Relaxed structures: TiSi2

In TiSi2, one Ti atom in 9 was replaced by Ag, Cd or Sn. All runs used one cell of 27 atoms, in which the atoms and the lattice relaxed.

Ag substituting for Ti in TiSi2 (P3212), 1 in 9, relaxed in r2SCAN:
27
Lattice="4.7132 0 6.5634 -2.3618 4.1072 6.5671 -2.3618 -4.1072 6.5671" pbc="T T T"
Si -1.137 -0.677 4.368
Si 1.145 0.707 4.397
Ti -1.19 2.056 4.358
Si -0.003 -1.221 6.566
Ti -2.358 -0.008 6.563
Ti 2.351 -0.008 6.569
Si -0.003 1.23 6.566
Ti -1.199 -2.065 8.738
Si -1.152 0.707 8.735
Si 1.13 -0.677 8.764
Si 3.563 0.664 8.76
Ti 1.183 2.056 8.774
Si -1.306 3.454 8.846
Si -1.063 -0.653 10.853
Si -3.67 0.654 10.86
Si 1.143 0.664 10.935
Ti 1.172 -2.044 10.975
Ti -1.17 2.043 10.961
Si 1.202 3.431 10.964
Si 2.277 -2.718 13.14
Si 0.053 -1.404 13.147
Ag -2.365 -0.002 13.133
Si 0.068 1.389 13.123
Si 2.291 2.703 13.115
Si 1.143 -0.676 15.298
Ti 1.173 2.063 15.288
Si -1.061 0.654 15.406

Ag substituting for Ti in TiSi2 (P3212), 1 in 9, relaxed in PBEsol:
27
Lattice="4.688 0 6.5502 -2.3465 4.0841 6.552 -2.3465 -4.0841 6.552" pbc="T T T"
Si -1.136 -0.679 4.357
Si 1.149 0.707 4.387
Ti -1.181 2.046 4.35
Ti -2.342 -0.007 6.546
Si -0.002 -1.227 6.551
Ti 2.339 -0.007 6.556
Si -0.002 1.237 6.551
Ti -1.188 -2.057 8.718
Si 1.133 -0.679 8.746
Si -1.153 0.707 8.716
Si 3.539 0.665 8.742
Ti 1.177 2.046 8.753
Si -1.282 3.429 8.824
Si -1.068 -0.655 10.83
Si -3.631 0.656 10.838
Si 1.146 0.665 10.911
Ti -1.162 2.027 10.937
Si 1.191 3.407 10.94
Ti 1.168 -2.032 10.952
Si 2.274 -2.702 13.108
Si 0.05 -1.395 13.114
Ag -2.348 -0.001 13.103
Si 0.064 1.383 13.097
Si 2.288 2.689 13.091
Si 1.147 -0.677 15.265
Ti 1.17 2.052 15.253
Si -1.065 0.656 15.368

Ag substituting for Ti in TiSi2 (P3212), 1 in 9, relaxed in HSE06:
27
Lattice="4.7039 0 6.5409 -2.3593 4.0999 6.5461 -2.3593 -4.0999 6.5461" pbc="T T T"
Ti -1.188 2.054 4.337
Si -1.139 -0.676 4.354
Si 1.145 0.71 4.383
Si -0.005 -1.222 6.544
Ti -2.356 -0.013 6.545
Ti 2.346 -0.013 6.544
Si -0.005 1.23 6.544
Ti -1.203 -2.06 8.709
Si 1.129 -0.676 8.734
Si -1.155 0.71 8.706
Si 3.549 0.663 8.73
Ti 1.178 2.054 8.751
Si -1.308 3.446 8.82
Si -1.061 -0.654 10.815
Si -3.665 0.657 10.823
Ti 1.168 -2.039 10.943
Si 1.145 0.663 10.9
Ti -1.166 2.04 10.926
Si 1.196 3.425 10.929
Si 2.274 -2.712 13.095
Si 0.045 -1.407 13.104
Ag -2.364 -0.003 13.091
Si 0.061 1.388 13.08
Si 2.29 2.692 13.071
Si 1.139 -0.674 15.247
Ti 1.166 2.061 15.233
Si -1.063 0.657 15.358

Ag substituting for Ti in TiSi2 (P3212), 1 in 9, relaxed in HSE03:
27
Lattice="4.7086 0 6.5489 -2.3607 4.1033 6.5535 -2.3607 -4.1033 6.5535" pbc="T T T"
Ti -1.189 2.055 4.344
Si -1.14 -0.678 4.36
Si 1.147 0.71 4.388
Si -0.004 -1.223 6.552
Ti -2.357 -0.011 6.551
Ti 2.349 -0.011 6.553
Si -0.004 1.232 6.552
Ti -1.202 -2.063 8.719
Si 1.131 -0.678 8.744
Si -1.156 0.71 8.716
Si 3.554 0.663 8.74
Ti 1.181 2.055 8.76
Si -1.307 3.449 8.83
Si -1.062 -0.654 10.828
Si -3.667 0.657 10.836
Si 1.146 0.663 10.913
Ti -1.168 2.041 10.938
Si 1.197 3.428 10.941
Ti 1.17 -2.041 10.955
Si 2.276 -2.714 13.111
Si 0.047 -1.407 13.119
Ag -2.365 -0.003 13.105
Si 0.063 1.389 13.095
Si 2.292 2.696 13.087
Si 1.142 -0.676 15.265
Ti 1.169 2.062 15.251
Si -1.063 0.657 15.375

Cd substituting for Ti in TiSi2 (P3212), 1 in 9, relaxed in r2SCAN:
27
Lattice="4.7468 0 6.5896 -2.3732 4.1174 6.5894 -2.3732 -4.1174 6.5894" pbc="T T T"
Si -1.14 -0.674 4.387
Si 1.164 0.718 4.424
Ti -1.189 2.072 4.377
Si 0 -1.21 6.589
Ti -2.369 -0.009 6.584
Ti 2.37 -0.009 6.595
Si 0 1.214 6.589
Ti -1.195 -2.089 8.759
Si 1.141 -0.674 8.792
Si -1.163 0.718 8.755
Si 3.579 0.678 8.797
Ti 1.189 2.072 8.802
Si -1.346 3.455 8.93
Si -1.027 -0.663 10.838
Si -3.723 0.657 10.853
Ti 1.191 -2.042 11.022
Si 1.168 0.678 10.971
Ti -1.178 2.029 11.009
Si 1.196 3.424 11.011
Si 2.271 -2.718 13.2
Si 0.086 -1.412 13.206
Cd -2.373 -0.007 13.179
Si 0.103 1.399 13.158
Si 2.288 2.705 13.152
Si 1.178 -0.693 15.347
Ti 1.183 2.075 15.336
Si -1.024 0.657 15.505

Cd substituting for Ti in TiSi2 (P3212), 1 in 9, relaxed in PBEsol:
27
Lattice="4.7173 0 6.5751 -2.3563 4.0951 6.5734 -2.3563 -4.0951 6.5734" pbc="T T T"
Si -1.14 -0.677 4.375
Si 1.166 0.718 4.412
Ti -1.179 2.062 4.368
Si 0.002 -1.214 6.574
Ti -2.352 -0.008 6.566
Ti 2.356 -0.008 6.582
Si 0.002 1.22 6.574
Ti -1.184 -2.081 8.737
Si -1.162 0.718 8.736
Si 1.143 -0.677 8.773
Si 3.553 0.676 8.777
Ti 1.182 2.062 8.78
Si -1.316 3.43 8.904
Si -1.037 -0.665 10.817
Si -3.676 0.661 10.832
Si 1.168 0.676 10.946
Ti 1.186 -2.031 10.997
Ti -1.169 2.014 10.984
Si 1.187 3.404 10.985
Cd -2.355 -0.005 13.147
Si 0.096 1.393 13.134
Si 2.285 2.691 13.128
Si 2.269 -2.702 13.163
Si 0.079 -1.404 13.168
Si 1.178 -0.691 15.312
Ti 1.179 2.064 15.3
Si -1.033 0.661 15.462

Cd substituting for Ti in TiSi2 (P3212), 1 in 9, relaxed in HSE06:
27
Lattice="4.7348 0 6.5658 -2.3696 4.1094 6.5674 -2.3696 -4.1094 6.5674" pbc="T T T"
Si -1.143 -0.673 4.373
Si 1.163 0.721 4.41
Ti -1.186 2.071 4.357
Si -0.001 -1.212 6.567
Ti -2.368 -0.014 6.565
Ti 2.365 -0.014 6.568
Si -0.001 1.214 6.567
Ti -1.199 -2.082 8.729
Si -1.166 0.721 8.724
Si 1.14 -0.673 8.76
Si 3.564 0.676 8.766
Ti 1.183 2.071 8.777
Si -1.347 3.445 8.902
Si -1.026 -0.665 10.799
Si -3.714 0.661 10.815
Si 1.168 0.676 10.933
Ti 1.186 -2.037 10.99
Ti -1.173 2.027 10.972
Si 1.189 3.418 10.973
Cd -2.371 -0.008 13.134
Si 0.094 1.396 13.113
Si 2.288 2.696 13.107
Si 2.269 -2.713 13.154
Si 0.074 -1.414 13.16
Si 1.174 -0.691 15.294
Ti 1.176 2.072 15.277
Si -1.028 0.661 15.454

Cd substituting for Ti in TiSi2 (P3212), 1 in 9, relaxed in HSE03:
27
Lattice="4.7399 0 6.574 -2.371 4.113 6.5747 -2.371 -4.113 6.5747" pbc="T T T"
Si -1.144 -0.675 4.378
Si 1.166 0.722 4.415
Ti -1.187 2.072 4.363
Si -0.001 -1.213 6.574
Ti -2.369 -0.013 6.572
Ti 2.367 -0.013 6.577
Si -0.001 1.216 6.574
Ti -1.198 -2.085 8.739
Si -1.167 0.722 8.734
Si 1.143 -0.675 8.771
Si 3.569 0.677 8.777
Ti 1.186 2.072 8.786
Si -1.346 3.449 8.911
Si -1.027 -0.664 10.812
Si -3.716 0.66 10.828
Si 1.17 0.677 10.946
Ti 1.189 -2.039 11.001
Ti -1.174 2.028 10.984
Si 1.191 3.421 10.986
Cd -2.372 -0.007 13.149
Si 0.096 1.397 13.129
Si 2.29 2.699 13.123
Si 2.272 -2.716 13.169
Si 0.077 -1.414 13.175
Si 1.177 -0.692 15.312
Ti 1.179 2.074 15.297
Si -1.028 0.66 15.47

Sn substituting for Ti in TiSi2 (P3212), 1 in 9, relaxed in r2SCAN:
27
Lattice="4.7581 0 6.6158 -2.3755 4.119 6.6132 -2.3755 -4.119 6.6132" pbc="T T T"
Si -1.143 -0.665 4.404
Si 1.174 0.719 4.446
Ti -1.171 2.092 4.404
Si 0.002 -1.197 6.614
Ti -2.372 -0.007 6.605
Ti 2.377 -0.007 6.623
Si 0.002 1.191 6.614
Ti -1.172 -2.116 8.779
Si 1.148 -0.665 8.825
Si -1.169 0.719 8.782
Si 3.589 0.695 8.828
Ti 1.176 2.092 8.824
Si -1.358 3.445 9.004
Si -1.013 -0.674 10.837
Si -3.741 0.66 10.857
Si 1.173 0.695 11.016
Ti 1.201 -2.032 11.067
Ti -1.198 2.003 11.062
Si 1.193 3.408 11.061
Sn -2.373 -0.014 13.227
Si 0.127 1.406 13.198
Si 2.272 2.703 13.188
Si 2.261 -2.713 13.259
Si 0.115 -1.416 13.269
Si 1.195 -0.711 15.397
Ti 1.186 2.087 15.391
Si -1.005 0.66 15.597

Sn substituting for Ti in TiSi2 (P3212), 1 in 9, relaxed in PBEsol:
27
Lattice="4.7275 0 6.6016 -2.3615 4.1005 6.6 -2.3615 -4.1005 6.6" pbc="T T T"
Si -1.145 -0.669 4.394
Si 1.173 0.719 4.435
Ti -1.165 2.08 4.394
Si 0.001 -1.201 6.601
Ti 2.363 -0.007 6.611
Si 0.001 1.194 6.601
Ti -1.166 -2.106 8.763
Si 1.148 -0.669 8.807
Si -1.17 0.719 8.766
Si 3.561 0.691 8.811
Ti 1.168 2.08 8.807
Si -1.328 3.423 8.979
Si -1.03 -0.677 10.822
Si -3.698 0.667 10.842
Ti 1.191 -2.022 11.044
Si 1.17 0.691 10.992
Ti -1.193 1.994 11.038
Si 1.181 3.393 11.037
Si 2.254 -2.696 13.224
Si 0.102 -1.414 13.234
Sn -2.36 -0.011 13.201
Ti 2.368 -0.007 13.192
Si 0.115 1.404 13.178
Si 2.267 2.687 13.169
Si 1.188 -0.707 15.366
Ti 1.178 2.078 15.359
Si -1.022 0.667 15.559

Sn substituting for Ti in TiSi2 (P3212), 1 in 9, relaxed in HSE06:
27
Lattice="4.7458 0 6.5922 -2.3673 4.1118 6.5882 -2.3673 -4.1118 6.5882" pbc="T T T"
Si -1.143 -0.664 4.388
Si 1.176 0.719 4.431
Ti -1.166 2.092 4.385
Si 0.004 -1.199 6.59
Ti 2.373 -0.009 6.598
Si 0.004 1.189 6.59
Ti -1.17 -2.115 8.746
Si -1.169 0.719 8.748
Si 1.15 -0.664 8.791
Si 3.576 0.695 8.796
Ti 1.174 2.092 8.794
Si -1.35 3.435 8.971
Si -1.01 -0.676 10.796
Si -3.722 0.663 10.815
Ti 1.201 -2.028 11.029
Si 1.177 0.695 10.975
Ti -1.19 1.997 11.021
Si 1.189 3.402 11.021
Si 2.276 2.7 13.143
Si 2.264 -2.71 13.209
Si 0.11 -1.412 13.217
Sn -2.364 -0.016 13.178
Ti 2.38 -0.009 13.173
Si 0.122 1.402 13.15
Si 1.197 -0.71 15.339
Ti 1.184 2.083 15.33
Si -1.005 0.663 15.541

Sn substituting for Ti in TiSi2 (P3212), 1 in 9, relaxed in HSE03:
27
Lattice="4.7499 0 6.5999 -2.3702 4.1155 6.5965 -2.3702 -4.1155 6.5965" pbc="T T T"
Si -1.145 -0.666 4.393
Si 1.177 0.721 4.436
Ti -1.168 2.092 4.391
Si 0.003 -1.2 6.598
Ti -2.368 -0.009 6.589
Ti 2.375 -0.009 6.606
Si 0.003 1.191 6.598
Ti -1.172 -2.116 8.757
Si 1.151 -0.666 8.802
Si -1.171 0.721 8.76
Si 3.58 0.695 8.807
Ti 1.175 2.092 8.805
Si -1.351 3.439 8.981
Si -1.013 -0.676 10.811
Si -3.726 0.663 10.83
Ti 1.201 -2.03 11.042
Si 1.177 0.695 10.989
Ti -1.192 2 11.034
Si 1.19 3.405 11.034
Si 2.265 -2.712 13.225
Si 0.109 -1.414 13.233
Sn -2.367 -0.015 13.194
Si 0.121 1.404 13.167
Si 2.277 2.702 13.158
Ti 1.185 2.085 15.35
Si 1.196 -0.71 15.358
Si -1.008 0.663 15.558
